Relaxed surfaces of Ca3Mg2Cu2Sb4 (P-3m1)

Miller indices refer to the conventional cell with roughly a = 4.5 Å, c = 15.8 Å. A slab's termination, or an adsorbate's site, needn't be the most stable one. Unless it was free, the lattice is the bulk crystal's, which may come from another functional.

A (0001) slab (3 Ca, 2 Cu, 2 Mg and 4 Sb atoms), relaxed in r2SCAN:
11
Lattice="4.5219 0 0 -2.261 3.9161 0 0 0 28.8914" pbc="T T F"
Mg 2.261 1.305 7.722
Sb 0 2.611 8.431
Ca 0 0 10.402
Sb 2.261 1.305 12.424
Cu 0 2.611 12.384
Ca 0 0 14.446
Cu 2.261 1.305 16.508
Sb 0 2.611 16.467
Ca 0 0 18.489
Sb 2.261 1.305 20.46
Mg 0 2.611 21.169

A (10-13) slab (12 Ca, 8 Cu, 8 Mg and 16 Sb atoms), relaxed in r2SCAN with the first 20 atoms held:
44
Lattice="4.5219 0 0 2.261 19.7089 0 0 0 26.6653" pbc="T T F"
Sb 4.522 15.892 10.874
Ca 2.261 18.304 11.039
Sb 2.261 0.892 11.119
Cu 2.261 10.282 11.587
Ca 4.522 12.706 11.76
Cu 2.261 15.129 11.934
Sb 4.522 4.81 12.402
Ca 2.261 7.108 12.482
Sb 4.522 9.52 12.647
Mg 2.261 3.246 12.867
Mg 2.261 0.122 13.799
Sb 2.261 13.557 14.019
Ca 4.522 15.969 14.183
Sb 2.261 18.267 14.263
Cu 4.522 7.948 14.731
Ca 2.261 10.371 14.905
Cu 4.522 12.795 15.078
Sb 2.261 2.476 15.546
Ca 4.522 4.773 15.626
Sb 2.261 7.185 15.791
Mg 2.261 4.736 7.653
Sb 4.522 3.201 7.793
Sb 2.261 18.121 7.757
Ca 2.261 0.712 7.951
Cu 4.522 12.502 8.825
Ca 2.261 15.165 8.799
Cu 4.522 17.449 8.806
Sb 2.261 7.186 9.037
Ca 4.522 9.31 9.381
Sb 2.261 11.778 9.395
Mg 4.522 5.627 9.694
Mg 4.522 2.477 10.549
Mg 4.522 0.891 16.117
Mg 2.261 17.45 16.971
Sb 4.522 11.299 17.27
Ca 2.261 13.767 17.285
Sb 4.522 15.891 17.628
Cu 2.261 10.575 17.841
Cu 2.261 5.629 17.859
Ca 4.522 7.913 17.867
Ca 2.261 2.656 18.715
Sb 4.522 0.167 18.872
Sb 4.522 4.956 18.908
Mg 4.522 18.341 19.012

A (10-11) slab (9 Ca, 6 Cu, 6 Mg and 12 Sb atoms), relaxed in r2SCAN:
33
Lattice="4.5219 0 0 2.261 16.3019 0 0 0 28.6759" pbc="T T F"
Cu 2.261 13.024 8.076
Sb 4.522 12.783 8.901
Ca 2.261 10.457 9.663
Mg 4.522 5.54 9.781
Sb 4.522 8.295 10.12
Sb 2.261 4.164 10.521
Ca 2.261 14.336 10.784
Mg 2.261 7.128 11.316
Cu 4.522 12.085 11.386
Ca 4.522 2.134 11.648
Sb 4.522 16.158 12.263
Sb 2.261 11.755 12.64
Ca 4.522 9.468 13.31
Mg 2.261 4.549 13.365
Cu 2.261 15.883 13.56
Sb 2.261 7.329 14.139
Ca 4.522 13.48 14.338
Sb 4.522 3.329 14.536
Cu 2.261 11.077 15.116
Mg 4.522 6.109 15.311
Ca 2.261 1.189 15.366
Sb 2.261 15.204 16.036
Sb 4.522 10.801 16.413
Ca 2.261 8.524 17.027
Cu 4.522 14.874 17.29
Mg 4.522 3.53 17.36
Ca 2.261 12.623 17.892
Sb 4.522 6.493 18.155
Sb 2.261 2.363 18.556
Mg 2.261 5.117 18.895
Ca 4.522 0.2 19.012
Sb 4.522 14.177 19.775
Cu 2.261 13.935 20.6

A (10-12) slab (18 Ca, 12 Cu, 12 Mg and 24 Sb atoms), relaxed in r2SCAN with the first 24 atoms held:
66
Lattice="9.0439 0 0 0 17.6567 0 0 0 25.5492" pbc="T T F"
Ca 2.261 15.92 11.02
Ca 6.783 15.92 11.02
Cu 0 13.504 11.281
Cu 4.522 13.504 11.281
Mg 2.261 5.637 11.756
Mg 6.783 5.637 11.756
Sb 0 4.181 12.492
Sb 4.522 4.181 12.492
Sb 2.261 12.942 12.459
Sb 6.783 12.942 12.459
Ca 0 10.539 12.726
Ca 4.522 10.539 12.726
Ca 2.261 1.906 12.823
Ca 6.783 1.906 12.823
Sb 2.261 8.264 13.057
Sb 6.783 8.264 13.057
Sb 0 17.16 13.09
Sb 4.522 17.16 13.09
Mg 0 6.808 13.793
Mg 4.522 6.808 13.793
Cu 2.261 16.598 14.268
Cu 6.783 16.598 14.268
Ca 0 14.182 14.529
Ca 4.522 14.182 14.529
Ca 9.037 17.456 8.089
Cu 2.276 15.134 8.21
Cu 6.771 15.124 8.204
Mg 4.522 7.336 8.422
Mg 0 7.361 8.411
Sb 0.001 14.453 8.831
Sb 2.258 5.86 8.863
Sb 6.786 5.86 8.863
Sb 4.524 14.501 8.913
Sb 0.002 9.993 9.318
Sb 4.521 9.953 9.319
Ca 2.309 12.156 9.308
Ca 6.737 12.15 9.314
Ca 0 3.628 9.442
Ca 4.521 3.563 9.408
Sb 2.253 1.229 9.559
Sb 6.79 1.227 9.582
Mg 2.254 8.586 10.25
Mg 6.79 8.59 10.25
Cu 4.514 0.664 10.754
Cu 0.009 0.827 10.886
Cu 2.252 11.619 14.663
Cu 6.791 11.782 14.795
Mg 0.007 3.859 15.3
Mg 4.514 3.855 15.299
Sb 0.008 11.217 15.991
Sb 4.515 11.218 15.967
Ca 2.261 8.817 16.108
Ca 6.784 8.883 16.141
Ca 4.568 0.295 16.235
Ca 8.996 0.29 16.241
Sb 2.259 2.452 16.231
Sb 6.784 2.492 16.231
Sb 6.781 15.601 16.637
Sb 0.003 6.585 16.686
Sb 4.519 6.585 16.686
Sb 2.26 15.649 16.718
Mg 2.261 5.084 17.138
Mg 6.783 5.109 17.128
Cu 4.534 14.978 17.345
Cu 9.029 14.968 17.34
Ca 2.268 12.646 17.46
